Relaxed point defects in PrAuSb2 (P4/nmm)

Each is one defect in a periodic cell, named by the atoms that it adds and removes. Nearby atoms may have rearranged, and its site needn't be the most stable one. Unless it was free, the lattice is the bulk crystal's, which may come from another functional.

One Au vacancy (Au11Pr12Sb24), relaxed in r2SCAN+rVV10:
47
Lattice="-4.4031 8.8062 0 0 -4.4031 -10.4914 -13.2093 -8.8062 -20.9828" pbc="T T T"
Sb -14.312 -9.908 -29.649
Pr -16.497 -3.302 -28.832
Sb -12.1 -9.903 -26.232
Sb -14.313 -7.717 -26.231
Sb -14.308 -3.291 -26.219
Pr -14.296 -5.537 -23.662
Pr -9.909 -9.908 -23.621
Sb -12.111 -3.305 -22.799
Sb -12.08 -7.712 -22.676
Au -12.079 -5.55 -20.967
Au -14.285 -3.392 -21.023
Au -9.936 -3.21 -21.024
Au -16.479 -1.081 -20.973
Au -12.142 -1.058 -20.971
Sb -9.91 -5.516 -19.29
Sb -14.307 -1.082 -19.287
Sb -9.905 -1.09 -19.161
Pr -7.722 -7.692 -18.341
Pr -12.106 -3.295 -18.315
Pr -7.734 -3.304 -18.306
Sb -7.716 -5.497 -15.742
Sb -9.91 -3.294 -15.717
Sb -5.501 -3.299 -15.746
Sb -12.115 -1.109 -15.742
Sb -7.707 -1.108 -15.723
Sb -9.928 1.09 -15.726
Pr -5.522 -5.481 -13.17
Pr -5.517 -1.124 -13.165
Pr -9.91 -1.111 -13.125
Sb -3.303 -3.305 -12.311
Sb -7.699 1.111 -12.294
Sb -7.736 -3.301 -12.186
Au -5.458 -3.287 -10.468
Au -1.148 -3.31 -10.467
Au -7.737 -1.121 -10.484
Au -3.3 -1.111 -10.481
Au -5.504 1.102 -10.498
Au -7.71 3.307 -10.488
Sb -5.499 -1.082 -8.677
Sb -5.515 3.292 -8.68
Pr -3.278 1.118 -7.822
Pr -7.707 5.51 -7.798
Sb -3.297 3.303 -5.258
Sb -3.303 -1.098 -5.24
Sb -5.487 5.504 -5.246
Pr -1.086 -1.092 -2.672
Sb -3.31 5.488 -1.799
